Relaxed structures: P42/mnm TaO2(110) on P-3m1 Cs2PtC2(10-10)

6 cells of TaO2(110) on 4 of Cs2PtC2(10-10), with [001] along [1-210]; the film is strained by −0.9% and −1.2% in the plane and +0.6% along its normal. The learned potential PET-MAD placed the film on the substrate, for up to three pairs of terminations. DFT then relaxed up to 6 Å on each side of the interface, with the rest of the substrate held and the rest of the film rigid, and the same atoms of each slab alone.

The strained slab of P42/mnm TaO2(110) alone (96 O and 48 Ta atoms), relaxed in r2SCAN+rVV10:
144
Lattice="0 5.6382 0 -20.7948 0 0 0 0 26.88" pbc="T T F"
O -17.483 1.344 6.735
O -17.572 4.16 6.734
O -3.666 1.331 6.78
O -3.668 4.179 6.783
O -10.465 1.375 6.944
O -10.455 4.082 6.945
O -8.094 2.73 6.976
O -12.978 2.805 7.315
O -19.681 2.745 7.824
O -1.567 2.754 7.896
O -19.522 5.602 7.891
O -5.617 2.744 7.99
Ta -17.692 2.75 8.016
O -15.611 2.785 8.005
Ta -3.614 2.753 8.028
Ta -10.708 5.546 8.031
Ta -17.438 5.57 7.988
O -15.45 5.576 7.971
O -12.685 5.588 7.972
O -1.701 5.586 7.966
O -8.575 5.559 8.088
O -5.747 5.575 8.133
Ta -3.82 5.576 8.053
Ta -14.079 1.489 8.194
Ta -9.796 2.722 8.182
Ta -7.193 4.05 8.196
Ta -7.204 1.454 8.32
Ta -14.079 4.076 8.313
Ta -0.213 4.275 8.258
Ta -0.216 1.255 8.357
O -3.582 1.342 9.513
O -17.525 1.355 9.488
O -10.498 1.354 9.548
O -10.452 4.112 9.547
O -17.62 4.153 9.489
O -3.585 4.165 9.517
O -13.878 1.39 10.07
O -0.109 4.129 10.098
O -7.014 4.168 10.133
O -7.018 1.356 10.225
O -0.13 1.371 10.189
O -13.876 4.142 10.163
O -15.881 5.471 11.46
O -18.999 0.016 11.578
Ta -17.402 1.24 11.616
Ta -10.517 1.237 11.615
Ta -3.562 1.453 11.634
O -18.855 2.7 11.616
O -9.072 2.698 11.645
O -5.133 2.719 11.634
O -1.992 2.728 11.601
O -15.964 2.793 11.564
Ta -3.567 4.055 11.632
Ta -10.47 4.242 11.614
Ta -17.451 4.253 11.613
O -12.031 5.472 11.577
O -8.929 5.629 11.641
O -4.981 5.584 11.625
O -2.131 5.58 11.581
Ta -13.961 0.046 11.67
Ta -13.951 2.696 11.686
O -11.949 2.777 11.663
Ta -7.109 2.845 11.681
Ta -0.019 2.833 11.71
Ta -6.951 5.511 11.673
Ta -0.161 5.496 11.698
O -13.961 1.351 13.183
O -7.029 1.351 13.183
O -0.098 1.351 13.183
O -13.961 4.17 13.183
O -7.029 4.17 13.183
O -0.098 4.17 13.183
O -17.423 1.351 13.667
O -10.492 1.351 13.667
O -3.56 1.351 13.667
O -17.423 4.17 13.667
O -10.492 4.17 13.667
O -3.56 4.17 13.667
Ta -17.428 2.76 15.127
Ta -10.497 2.76 15.127
Ta -3.565 2.76 15.127
Ta -17.428 5.58 15.127
Ta -10.497 5.58 15.127
Ta -3.565 5.58 15.127
Ta -13.962 1.35 15.209
Ta -7.031 1.35 15.209
Ta -0.099 1.35 15.209
Ta -13.962 4.169 15.209
Ta -7.031 4.169 15.209
Ta -0.099 4.169 15.209
O -19.402 2.757 15.279
O -15.456 2.757 15.303
O -12.47 2.757 15.279
O -8.524 2.757 15.303
O -5.539 2.757 15.279
O -1.592 2.757 15.303
O -19.402 5.576 15.279
O -15.456 5.576 15.303
O -12.47 5.576 15.279
O -8.524 5.576 15.303
O -5.539 5.576 15.279
O -1.592 5.576 15.303
O -17.443 1.353 16.683
O -10.511 1.353 16.683
O -3.579 1.353 16.683
O -17.443 4.172 16.683
O -10.511 4.172 16.683
O -3.579 4.172 16.683
O -13.936 1.347 17.363
O -7.004 1.347 17.363
O -0.072 1.347 17.363
O -13.936 4.167 17.363
O -7.004 4.167 17.363
O -0.072 4.167 17.363
Ta -17.398 1.339 18.526
Ta -10.467 1.339 18.526
Ta -3.535 1.339 18.526
Ta -17.398 4.158 18.526
Ta -10.467 4.158 18.526
Ta -3.535 4.158 18.526
Ta -13.92 2.756 18.864
Ta -6.989 2.756 18.864
Ta -0.057 2.756 18.864
Ta -13.92 5.575 18.864
Ta -6.989 5.575 18.864
Ta -0.057 5.575 18.864
O -18.791 2.751 19.019
O -15.997 2.752 18.985
O -11.859 2.751 19.019
O -9.065 2.752 18.985
O -4.928 2.751 19.019
O -2.134 2.752 18.985
O -18.791 5.57 19.019
O -15.997 5.571 18.985
O -11.859 5.57 19.019
O -9.065 5.571 18.985
O -4.928 5.57 19.019
O -2.134 5.571 18.985
O -13.948 1.346 20.136
O -7.017 1.346 20.136
O -0.085 1.346 20.136
O -13.948 4.165 20.136
O -7.017 4.165 20.136
O -0.085 4.165 20.136
